Relaxed crystal structures

LaRhGe (P21/c), relaxed in r2SCAN:
{"group": "P2_1/c", "cell": {"a": 6.144, "b": 6.434, "c": 7.906, "beta": 122.79}, "sites": [["La", "4e", 0.214, 0.137, 0.4141], ["Rh", "4e", 0.3607, 0.6045, 0.3141], ["Ge", "4e", 0.2516, 0.6232, 0.5702]]}

LaRhGe (Pnma), relaxed in PBEsol:
{"group": "Pnma", "cell": {"a": 7.514, "b": 4.519, "c": 6.968}, "sites": [["La", "4c", -0.0199, 0.25, 0.6693], ["Rh", "4c", 0.1373, 0.25, 0.0732], ["Ge", "4c", 0.3078, 0.25, 0.39]]}

La2RhZn (Amm2), relaxed in r2SCAN:
{"group": "Amm2", "cell": {"a": 4.048, "b": 4.198, "c": 12.081}, "sites": [["La", "2a", 0, 0, 0.135], ["La", "2b", 0.5, 0, 0.8563], ["Rh", "2a", 0, 0, 0.4005], ["Zn", "2b", 0.5, 0, 0.5476]]}

La3Rh4Si4 (Immm), relaxed in r2SCAN:
{"group": "Immm", "cell": {"a": 4.146, "b": 4.195, "c": 24.772}, "sites": [["La", "2a", 0, 0, 0], ["La", "4j", 0.5, 0, 0.1441], ["Rh", "4i", 0, 0, 0.2494], ["Rh", "4j", 0.5, 0, 0.3989], ["Si", "4i", 0, 0, 0.4515], ["Si", "4j", 0.5, 0, 0.2995]]}

La8Rh5Cu (I-4), relaxed in r2SCAN:
{"group": "I-4", "cell": {"a": 9.075, "c": 8.925}, "sites": [["La", "8g", 0.0521, 0.3003, 0.9257], ["La", "8g", 0.0584, 0.1894, 0.3261], ["Rh", "2a", 0, 0, 0], ["Rh", "8g", 0.1333, 0.2455, 0.6253], ["Cu", "2c", 0, 0.5, 0.25]]}

La4Rh3Si (Pmm2), relaxed in r2SCAN:
{"group": "Pmm2", "cell": {"a": 4.172, "b": 4.269, "c": 10.967}, "sites": [["La", "1a", 0, 0, 0], ["La", "1b", 0, 0.5, 0.2876], ["La", "1c", 0.5, 0, 0.5069], ["La", "1d", 0.5, 0.5, 0.7771], ["Rh", "1a", 0, 0, 0.7391], ["Rh", "1b", 0, 0.5, 0.551], ["Rh", "1c", 0.5, 0, 0.2057], ["Si", "1d", 0.5, 0.5, 0.0822]]}
